Relaxed structures: amorphous Ge12Se50Te38

A learned potential made each cell by melting and quenching, and DFT then relaxed it at 0 K.

A cell of the glass, with its volume free (Ge12Se50Te38), relaxed in r2SCAN+rVV10:
100
Lattice="14.7718 0 0 0 14.7718 0 0 0 14.7718" pbc="T T T"
Te 12.561 13.116 0.105
Se 1.243 13.788 0.447
Se 4.382 1.648 0.602
Te 7.417 4.376 0.65
Se 2.213 6.411 0.94
Ge 3.508 14.224 1.021
Te 1.144 2.654 1.146
Se 12.048 10.77 1.051
Te 10.969 0.443 1.293
Te 6.198 8.988 1.287
Te 13.535 6.151 1.602
Se 11.01 6.446 1.938
Se 9.283 2.966 2.212
Te 8.654 9.46 2.57
Te 8.428 12.199 2.646
Se 5.001 4.663 2.835
Ge 3.47 6.521 2.983
Te 13.539 10.873 3.125
Te 4.035 11.193 3.141
Se 3.599 13.813 3.372
Se 4.819 8.419 3.476
Te 6.212 0.706 3.693
Te 12.717 3.485 4.039
Te 0.903 8.629 4.047
Se 8.342 2.145 4.189
Te 6.914 5.664 4.279
Se 0.236 2.233 4.354
Te 10.637 5.857 4.493
Se 2.041 6.35 4.848
Se 11.945 9.731 4.766
Te 11.432 0.503 4.867
Te 4.259 2.33 4.877
Se 2.286 10.586 4.972
Te 12.899 7.398 5.256
Se 11.193 12.761 5.43
Se 0.268 13.25 5.454
Ge 13.938 0.549 5.657
Te 8.475 8.693 5.9
Se 7.346 11.084 5.987
Se 13.116 4.101 6.573
Te 5.629 5.629 6.678
Se 5.023 13.604 6.759
Se 4.71 8.018 6.908
Te 3.179 0.805 7.026
Se 2.038 3.31 7.31
Se 11.037 4.765 7.412
Ge 14.237 12.504 7.574
Se 9.852 2.079 7.657
Se 11.834 12.551 7.712
Se 6.182 2.453 7.815
Se 8.837 14.533 7.875
Ge 6.514 0.094 8.038
Se 13.842 1.189 7.995
Se 0.319 10.342 8.027
Te 7.981 11.669 8.34
Se 8.414 8.188 8.404
Te 2.853 10.848 8.375
Se 11.882 8.897 8.498
Ge 6.07 8.461 8.792
Se 2.067 6.409 8.971
Ge 8.168 2.828 9.126
Se 0.28 14.24 9.066
Te 12.807 6.633 9.191
Ge 2.183 4.115 9.518
Se 5.848 10.721 9.566
Se 8.459 5.077 9.832
Se 11.382 0.192 10.298
Se 5.793 14.357 10.346
Se 4.963 7.118 10.444
Te 3.617 0.838 10.468
Te 0.377 7.693 10.56
Te 4.502 3.462 10.676
Ge 11.477 9.505 10.792
Te 12.617 12.853 10.948
Se 0.584 3.305 11.021
Te 2.823 10.24 11.047
Se 10.355 11.572 11.191
Se 8.088 1.85 11.35
Se 11.626 3.667 11.465
Se 10.172 7.724 11.672
Ge 9.272 3.876 11.756
Se 1.76 12.465 11.768
Se 13.529 9.798 11.918
Ge 11.641 1.433 12.299
Te 6.731 7.204 12.336
Te 14.672 5.642 12.661
Se 13.713 1.012 13.299
Te 2.695 2.495 13.571
Te 7.581 10.332 13.554
Se 9.828 0.951 13.805
Se 5.272 5.753 13.781
Se 9.342 4.962 13.885
Te 9.897 8.755 13.972
Te 13.31 7.845 14.078
Ge 2.28 11.992 14.052
Te 3.511 8 14.207
Se 4.581 12.532 14.465
Se 1.473 9.848 14.562
Te 13.553 3.396 14.736
Te 8.628 12.659 14.685

A cell of the glass, with its volume free (Ge12Se50Te38), relaxed in r2SCAN+rVV10:
100
Lattice="14.892 0 0 0 14.892 0 0 0 14.892" pbc="T T T"
Se 13.136 8.763 0.195
Te 12.028 11.638 0.258
Se 10.971 14.068 0.285
Te 7.486 1.282 0.43
Se 10.385 6.189 0.449
Se 6.929 8.238 0.411
Se 13.47 1.632 0.859
Ge 6.132 10.438 0.873
Se 3.776 10.782 0.913
Te 0.538 9.427 1.194
Se 3.313 6.54 1.311
Te 3.434 0.759 1.362
Ge 11.256 4.196 1.423
Te 9.356 12.406 1.437
Te 3.885 4.048 1.617
Te 0.548 12.147 1.682
Ge 11.549 7.831 1.782
Te 13.62 4.681 2.359
Te 6.429 6.879 2.492
Se 8.152 14.631 2.505
Se 9.915 9.219 2.695
Se 9.57 3.347 2.902
Se 6.895 11.075 3.039
Se 1.224 1.196 3.129
Se 1.9 6.666 3.32
Te 5.937 13.554 3.297
Se 5.587 1.704 3.455
Se 12.618 6.697 3.592
Te 2.122 4.185 3.849
Te 8.832 7.033 3.971
Se 12.989 10.63 4.278
Te 0.659 12.217 4.445
Se 12.857 2.004 4.455
Se 7.145 4.863 4.898
Ge 10.728 2.985 4.994
Ge 2.316 0.587 5.124
Se 3 13.218 5.075
Te 9.459 12.147 5.203
Te 12.339 14.533 5.189
Se 14.296 8.683 5.362
Te 4.413 2.069 5.652
Te 5.268 7.673 5.721
Te 0.337 5.842 5.927
Ge 11.434 10.727 6.073
Se 9.488 1.346 6.243
Te 11.014 5.141 6.405
Te 8.311 8.527 6.461
Se 0.923 1.379 6.901
Se 10.869 8.569 6.888
Se 5.458 11.69 6.864
Te 3.943 9.659 7.138
Se 0.47 9.916 7.051
Te 6.191 5.355 7.185
Se 2.4 6.45 7.309
Te 14.19 14.348 7.376
Se 8.875 13.013 7.518
Se 8.156 2.632 7.725
Se 12.248 11.902 8.052
Ge 9.738 4.273 8.493
Ge 7.187 11.619 8.489
Se 13.743 10.169 8.738
Te 12.627 1.863 8.859
Te 5.432 14.875 8.927
Se 7.598 9.422 9.149
Se 10.813 0.198 9.371
Ge 1.325 6.197 9.409
Se 8.244 5.855 9.504
Se 13.833 6.373 9.469
Te 1.907 12.484 9.658
Se 1.735 3.903 9.936
Te 4.565 7.858 9.993
Se 11.238 3.724 10.224
Se 6.954 13.271 10.275
Te 10.278 9.336 10.51
Te 3.209 14.851 10.465
Te 5.066 3.079 10.926
Se 2.174 7.876 10.859
Se 10.075 12.452 11.604
Te 7.747 2.454 11.671
Te 9.785 6.09 11.711
Se 12.623 9.495 11.718
Ge 0.297 3.901 11.802
Se 13.923 5.932 11.783
Se 14.231 1.719 11.907
Te 10.705 0.01 11.987
Se 5.82 6.888 12.053
Te 4.94 11.412 12.07
Te 0.994 11.804 12.14
Se 13.765 13.334 12.072
Se 8.94 8.467 12.504
Ge 12.138 11.659 12.5
Te 4.469 4.921 12.848
Se 8.415 4.289 13.202
Te 3.542 9.572 13.569
Te 7.262 11.547 13.66
Se 1.271 3.993 13.982
Ge 0.301 1.818 14.087
Se 1.8 0.017 14.344
Se 5.461 0.181 14.435
Se 11.726 2.68 14.52

A cell of the glass, with its volume free (Ge12Se50Te38), relaxed in r2SCAN+rVV10:
100
Lattice="14.9323 0 0 0 14.9323 0 0 0 14.9323" pbc="T T T"
Se 10.946 12.812 0.065
Se 10.348 1.89 0.201
Se 14.556 2.263 0.287
Te 13.106 5.555 0.295
Se 10.499 8.526 0.723
Te 2.089 5.618 0.814
Se 12.496 11.488 1.346
Se 4.691 12.757 1.415
Te 3.08 8.777 1.462
Te 9.187 0.106 1.679
Te 7.023 5.85 1.951
Se 2.043 14.848 2.036
Te 14.619 12.941 2.097
Ge 0.817 1.991 2.326
Te 9.143 9.794 2.423
Te 12.799 0.101 2.568
Te 11.935 6.108 2.721
Se 7.47 1.722 2.828
Te 2.769 3.559 2.883
Te 0.019 8.8 2.895
Te 3.417 11.172 3.146
Te 3.811 0.779 3.742
Te 11.043 11.491 3.664
Te 8.551 4.587 3.899
Te 7.449 13.062 3.884
Se 14.171 1.594 4.084
Se 13.895 6.732 4.247
Ge 7.97 0.459 4.82
Se 2.992 6.908 4.757
Se 4.208 13.174 4.968
Te 1.688 9.058 5.094
Se 9.646 6.598 5.17
Se 10.267 0.91 5.344
Te 5.674 4.596 5.651
Te 5.861 7.352 6.045
Te 13.096 12.999 5.972
Te 1.807 13.164 6.005
Se 1.451 5.207 6.132
Te 9.265 11.788 6.075
Te 12.647 4.537 6.186
Se 6.338 1.281 6.315
Te 12.121 9.114 6.371
Te 2.684 1.154 6.701
Se 14.104 10.771 6.655
Te 6.627 10.94 6.818
Se 14.7 3.325 7.013
Te 3.402 3.996 7.334
Te 8.307 7.051 7.327
Se 3.791 9.992 7.431
Ge 10.157 1.263 7.7
Se 9.324 3.489 7.936
Se 10.594 10.331 7.943
Te 12.384 6.388 8.293
Se 12.156 13.487 8.363
Se 12.381 0.899 8.51
Ge 6.78 0.483 8.551
Te 2.258 11.811 8.619
Se 8.912 14.475 8.772
Te 0.896 7.218 8.879
Se 5.182 13.691 8.975
Se 7.083 10.733 9.322
Se 0.386 14.342 9.425
Se 3.299 6.648 9.539
Ge 4.199 8.842 9.535
Te 2.211 1.232 9.588
Se 6.579 8.514 9.877
Se 6.273 2.248 10.035
Se 12.296 4.383 9.961
Ge 8.411 3.283 10.116
Te 14.68 3.631 10.26
Te 0.177 9.007 10.973
Se 10.893 11.808 11.038
Se 7.946 5.398 11.061
Se 12.547 7.958 11.082
Te 4.098 14.444 11.129
Te 2.952 10.331 11.245
Se 10.141 2.321 11.438
Se 0.355 13.837 11.769
Se 3.783 4.29 12.026
Ge 11.692 9.83 12.192
Se 0.008 4.995 12.525
Se 13.33 14.799 12.63
Se 5.584 12.386 12.694
Se 8.769 14.164 12.775
Ge 12.11 12.759 12.866
Ge 7.161 4.69 13.235
Se 13.575 10.912 13.214
Ge 8.901 1.532 13.28
Se 3.006 2.477 13.315
Se 5.011 5.681 13.447
Se 9.763 9.325 13.502
Se 6.743 2.396 13.714
Te 1.262 7.912 14.012
Se 1.743 11.864 13.959
Ge 1.173 3.751 14.165
Ge 3.971 11.641 14.362
Se 4.805 9.384 14.609
Te 7.112 13.442 14.632
Se 13.725 8.002 14.694
Se 8.477 5.95 14.786

A cell of the glass, with its volume free (Ge12Se50Te38), relaxed in r2SCAN+rVV10:
100
Lattice="14.8243 0 0 0 14.8243 0 0 0 14.8243" pbc="T T T"
Se 3.326 2.869 0.051
Te 11.444 2.324 0.211
Te 2.25 9.793 0.245
Se 5.877 11.449 0.331
Se 13.834 3.11 0.527
Se 9.809 12.926 0.529
Te 7.505 3.704 0.621
Te 7.986 6.411 0.599
Se 10.854 9.261 1.177
Te 3.126 13.64 1.154
Ge 12.792 10.531 1.512
Te 1.451 5.739 1.553
Te 13.524 5.448 1.688
Se 5.949 7.248 1.942
Se 0.854 12.703 1.97
Se 3.664 1.85 2.208
Te 8.902 0.976 2.46
Te 2.925 8.582 2.601
Se 14.076 8.847 2.559
Ge 6.037 11.302 2.725
Se 12.745 12.146 3.278
Se 5.801 13.6 3.299
Se 4.382 3.811 3.398
Te 11.047 4.47 3.388
Se 8.088 10.342 3.37
Te 8.481 3.379 3.727
Ge 7.189 8.171 3.752
Se 4.139 10.456 3.903
Se 12.293 2.333 3.961
Te 2.217 4.91 4.124
Se 1.731 12.948 4.201
Se 9.156 6.966 4.355
Ge 13.656 10.264 4.478
Te 9.698 14.183 4.593
Te 0.709 0.438 4.738
Ge 7.194 13.967 5.197
Te 13.9 3.359 5.645
Se 11.689 9.654 5.677
Te 3.856 0.99 5.801
Se 6.031 8.036 5.857
Se 6.427 1.208 6.093
Te 0.887 10.219 6.092
Se 13.57 14.28 6.111
Ge 8.018 6.836 6.445
Se 0.129 7.777 6.387
Te 3.727 13.168 6.682
Se 7.02 12.191 6.788
Se 9.113 3.315 6.973
Se 7.18 4.657 6.951
Se 11.462 6.165 7.205
Ge 12.716 8.103 7.176
Te 9.573 12.118 7.193
Se 12.682 2.79 7.822
Se 9.352 7.861 8.114
Se 3.793 10.238 8.102
Te 3.593 6.911 8.219
Se 1.025 3.928 8.268
Te 13.907 0.558 8.359
Te 3.552 4.171 8.537
Te 12.718 11.509 8.545
Se 9.618 14.284 8.576
Se 2.548 13.735 8.919
Te 7.142 9.138 9.145
Se 12.665 9.104 9.389
Te 9.335 2.842 9.529
Ge 3.127 11.595 9.831
Se 7.132 1.753 9.992
Se 1.84 7.408 10.037
Te 7.487 13.824 10.006
Ge 0.509 5.426 10.09
Se 12.988 5.896 10.217
Se 8.313 10.962 10.353
Te 14.248 12.588 10.646
Te 6.971 7.057 11.177
Te 1.148 10.571 11.233
Se 4.016 1.104 11.322
Te 12.383 1.296 11.258
Te 9.375 5.87 11.258
Se 4.993 11.989 11.392
Te 11.013 12.842 11.625
Se 1.077 4.21 12.077
Te 3.564 4.789 12.083
Se 11.097 10.472 12.508
Ge 4.179 13.894 12.546
Se 10.985 3.037 12.655
Te 8.594 13.707 12.803
Se 14.175 0.545 12.872
Se 6.875 3.331 12.905
Te 13.105 6.226 12.917
Se 10.618 7.128 13.21
Te 4.086 8.639 13.321
Ge 4.977 1.995 13.364
Se 14.535 8.096 13.481
Se 2.122 13.395 13.626
Te 7.363 9.698 14.092
Se 4 6.228 14.156
Se 5.694 14.651 14.247
Se 13.714 11.529 14.347
Te 12.526 13.859 14.428
Ge 9.721 10.728 14.513

A cell of the glass, with its volume free (Ge12Se50Te38), relaxed in r2SCAN+rVV10:
100
Lattice="14.8133 0 0 0 14.8133 0 0 0 14.8133" pbc="T T T"
Ge 2.307 2.316 0.029
Se 4.603 2.457 0.432
Ge 14.45 3.696 0.811
Se 2.107 10.212 0.931
Se 9.221 11.914 0.904
Te 7.065 4.618 1.333
Te 14.714 7.586 1.264
Te 14.61 13.365 1.264
Te 3.42 5.97 1.704
Te 7.279 8.711 1.902
Te 9.876 9.702 1.93
Se 0.948 2.064 1.975
Te 6.081 12.726 2.147
Te 13.031 11.228 2.19
Se 13.652 5.438 2.268
Te 10.144 2.887 2.469
Se 7.18 0.147 2.566
Se 3.601 13.3 2.609
Te 4.496 3.651 2.832
Te 10.482 5.808 2.819
Te 10.376 14.706 2.772
Se 12.423 2.932 3.724
Te 7.842 5.754 3.789
Te 12.884 0.268 3.902
Se 4.522 8.888 4.005
Ge 3.297 6.837 4.137
Se 0.926 7.056 4.527
Se 12.942 12.252 4.544
Se 1.355 10.983 4.612
Se 12.201 7.989 4.891
Ge 3.847 13.786 4.903
Te 8.337 3.025 5.025
Te 10.302 11.191 5.012
Te 8.72 14.717 5.111
Se 5.093 1.009 5.154
Se 4.45 5.23 5.386
Se 7.92 9.954 5.362
Ge 3.435 10.313 5.558
Se 1.86 3.539 5.686
Se 1.763 14.503 5.826
Ge 0.75 9.02 5.856
Se 14.593 2.297 6.053
Se 4.956 12.051 6.099
Ge 3.101 1.628 6.32
Te 10.527 6.539 6.351
Te 12.971 4.247 6.597
Se 10.807 0.205 6.721
Se 13.345 9.01 6.709
Se 7.063 3.385 7.336
Se 2.558 9.068 7.415
Se 5.992 7.883 7.518
Se 10.872 11.298 7.475
Ge 7.892 9.331 7.618
Se 7.595 13.479 7.997
Se 13.716 14.177 8.007
Ge 9.918 13.372 8.148
Te 1.03 6.102 8.433
Se 8.772 4.458 8.499
Se 3.835 1.678 8.588
Te 9.884 7.938 8.647
Se 2.403 12.722 8.71
Se 10.195 2.601 8.962
Se 13.594 4.909 8.984
Se 13.819 10.478 9.387
Te 7.357 11.106 9.466
Ge 0.791 14.341 9.469
Te 1.582 2.016 9.705
Ge 13.029 12.76 9.801
Te 5.804 7.251 10.029
Se 10.779 13.375 10.397
Te 2.187 6.429 10.826
Se 7.695 8.735 10.827
Te 2.944 11.496 10.828
Se 13.227 2.419 11.155
Ge 10.928 3.084 11.163
Te 0.618 9.895 11.235
Te 7.036 14.527 11.215
Te 4.137 4.359 11.349
Se 10.713 5.43 11.487
Se 14.529 13.561 11.489
Te 3.988 0.338 11.935
Te 7.47 2.519 11.907
Te 8.209 5.484 12.371
Se 9.756 1.861 12.845
Se 5.208 5.957 12.966
Se 11.764 8.452 13.161
Te 9.84 11.767 13.201
Te 13.089 1.032 13.306
Te 13.999 7.278 13.438
Te 12.437 10.96 13.393
Se 1.85 0.442 13.457
Te 5.49 10.356 13.578
Se 7.004 13.655 13.605
Te 3.113 8.936 13.791
Se 1.188 4.22 13.882
Se 4.655 13.86 14.043
Se 7.112 8.476 14.192
Se 1.079 11.91 14.403
Se 12.372 2.966 14.773
Se 9.193 5.614 14.788

A cell of the glass, with its volume free (Ge12Se50Te38), relaxed in r2SCAN+rVV10:
100
Lattice="14.9791 0 0 0 14.9791 0 0 0 14.9791" pbc="T T T"
Se 4.444 13.19 0.412
Te 6.983 12.603 0.633
Te 10.507 14.617 0.73
Se 13.43 3.042 0.811
Se 5.145 2.219 0.943
Ge 0.149 11.887 1.319
Te 7.608 2.083 1.453
Se 2.12 4.728 1.624
Se 9.332 6.481 1.596
Te 9.973 12.038 1.634
Se 5.848 5.883 1.766
Se 14.006 9.814 1.783
Se 6.511 10.357 1.809
Se 13.754 13.8 1.822
Te 4.026 0.114 2.043
Se 1.644 2.762 2.904
Ge 3.806 5.806 2.93
Te 10.438 8.344 2.897
Se 1.625 12.109 3.187
Se 3.238 8.099 3.267
Se 10.214 3.54 3.449
Te 7.155 6.292 3.949
Ge 14.776 13.444 3.949
Ge 6.966 11.218 3.955
Te 12.455 7.066 4.066
Se 9.118 12.308 4.059
Te 6.054 14.934 4.069
Se 11.594 0.092 4.346
Te 7.848 3.68 4.487
Se 0.418 5.824 4.774
Se 0.963 0.316 4.853
Se 5.279 12.682 4.871
Ge 1.878 3.96 4.982
Se 4.116 4.744 5.05
Ge 1.865 7.661 5.134
Ge 11.129 2.233 5.211
Se 6.727 9.366 5.364
Se 13.204 3.358 5.53
Se 13.475 12.187 5.49
Se 0.352 9.407 5.596
Ge 14.598 1.619 6.348
Se 9.007 7.312 6.381
Ge 12.177 13.981 6.385
Te 11.387 6.584 6.749
Te 9.401 10.038 6.741
Se 6.008 2.146 6.93
Te 7.979 0.403 7.102
Se 1.506 2.903 7.09
Se 3.007 7.643 7.248
Se 9.965 2.134 7.26
Te 10.131 13.006 7.66
Te 12.03 9.246 7.768
Ge 1.297 9.254 7.78
Se 13.503 0.293 7.959
Te 5.543 9.447 8.142
Se 14.587 6.224 8.444
Se 1.766 11.482 8.429
Te 5.695 13.394 8.631
Te 3.867 0.466 8.724
Se 6.516 3.715 8.687
Te 7.986 10.522 9.156
Se 13.036 11.973 9.326
Se 14.809 8.394 9.467
Se 9.652 7.364 10.147
Se 7.839 2.63 10.226
Se 0.155 2.802 10.155
Te 11.182 4.299 10.246
Ge 0.442 5.136 10.399
Se 2.122 14.595 10.432
Se 2.71 5.829 10.46
Se 4.508 8.988 10.463
Te 11.338 10.463 10.462
Te 0.353 11.395 10.62
Se 6.219 6.128 10.866
Te 7.208 13.853 10.982
Te 3.511 11.176 11.328
Se 11.22 14.626 11.278
Te 12.056 6.705 11.376
Se 6.427 1.181 11.554
Te 13.011 2.843 11.693
Ge 8.136 7.128 11.88
Se 14.484 5.937 12.413
Te 3.099 0.811 12.536
Te 10.551 12.452 12.458
Te 5.429 4.409 12.596
Te 13.516 14.883 12.582
Te 2.942 5.547 12.984
Se 7.709 9.203 12.993
Te 13.438 12.123 13.343
Se 8.669 5.391 13.431
Te 5.352 8.358 13.809
Se 4.01 10.417 13.84
Te 10.732 9.328 14.022
Se 1.078 12.078 14.163
Se 0.269 2.991 14.298
Te 1.136 0.488 14.407
Te 11.272 3.221 14.435
Te 10.913 6.273 14.393
Se 8.417 0.426 14.503
Te 13.479 8.884 14.454
